Relaxed structures: In0.25Ga0.75As0.25Sb0.75/In0.0625Al0.75Ga0.1875Sb on GaSb(001)

Each layer is strained to the substrate's lattice, and an alloy is one quasirandom cell.

A superlattice of the two layers (Al18As8Ga22In8Sb40), relaxed in r2SCAN:
96
Lattice="8.6394 0 0 0 8.6394 0 0 0 37.0104" pbc="T T T"
Ga 4.244 4.343 0.776
In 4.433 8.634 0.771
Ga 0.076 4.343 0.853
In 8.503 8.631 0.88
As 2.203 4.41 2.233
Sb 6.438 4.31 2.303
Sb 2.194 8.545 2.383
As 6.416 0.007 2.493
In 2.264 2.279 3.824
Ga 2.266 6.356 3.82
Ga 6.371 6.524 3.806
Ga 6.378 2.108 3.852
Sb 8.62 6.45 5.244
As 4.34 6.447 5.255
As 4.411 2.16 5.362
Sb 8.558 2.157 5.354
Ga 4.374 4.333 6.661
Ga 4.349 8.596 6.67
Ga 8.592 4.339 6.81
Ga 8.624 8.589 6.81
Sb 2.191 4.385 8.193
Sb 2.194 8.548 8.233
Sb 6.45 4.326 8.305
Sb 6.458 8.625 8.35
Ga 2.181 6.454 9.831
In 2.164 2.158 9.867
Ga 6.46 2.204 9.877
Ga 6.466 6.434 9.858
Sb 4.326 6.403 11.378
Sb 8.638 6.411 11.376
Sb 8.549 2.245 11.508
Sb 4.398 2.253 11.502
Ga 0.063 4.376 13.081
Ga 4.259 4.375 13.054
In 4.441 8.606 13.063
In 8.494 8.603 13.119
As 2.193 4.425 14.471
Sb 6.448 4.353 14.576
Sb 2.177 8.548 14.636
As 6.432 8.623 14.771
Ga 6.387 2.115 16.084
In 2.254 2.293 16.062
Ga 2.262 6.36 16.073
Ga 6.381 6.533 16.123
Sb 0.01 6.445 17.546
As 4.317 6.46 17.533
As 4.414 2.171 17.591
Sb 8.554 2.184 17.606
Al 4.367 4.325 18.892
Ga 4.322 8.63 18.919
Al 8.602 4.331 19.139
Al 0.016 8.622 19.071
Sb 2.239 4.316 20.513
Sb 2.215 0.002 20.555
Sb 6.403 4.337 20.6
Sb 6.442 8.625 20.554
Al 2.213 2.177 22.096
Ga 6.426 2.157 22.1
Al 2.218 6.461 22.094
Al 6.428 6.486 22.147
Sb 8.633 2.24 23.573
Sb 0.015 6.398 23.591
Sb 4.325 2.151 23.722
Sb 4.309 6.489 23.744
In 0.004 0.005 25.236
Al -0.001 4.316 25.238
Ga 4.318 0.006 25.278
Al 4.322 4.316 25.284
Sb 2.153 4.318 26.833
Sb 6.488 4.322 26.832
Sb 2.241 0.004 26.892
Sb 6.4 0.001 26.89
Al 2.177 2.167 28.415
Al 6.461 2.172 28.415
Al 2.177 6.475 28.418
Al 6.461 6.471 28.418
Sb 0.001 2.149 29.946
Sb 4.317 2.164 29.998
Sb 4.321 6.481 30.008
Sb 8.637 6.498 29.956
Al 8.626 0.011 31.536
Al 0.012 4.318 31.483
Ga 4.329 0.009 31.563
Al 4.304 4.317 31.551
Sb 6.501 4.312 33.031
Sb 2.152 0.005 33.094
Sb 6.483 0.026 33.139
Sb 2.134 4.323 33.085
Al 6.495 6.429 34.616
Al 2.141 6.48 34.65
Al 2.141 2.169 34.65
Ga 6.495 2.231 34.658
Sb 4.335 6.395 36.138
Sb 8.636 2.245 36.238
Sb 4.319 2.258 36.167
Sb 8.619 6.406 36.208
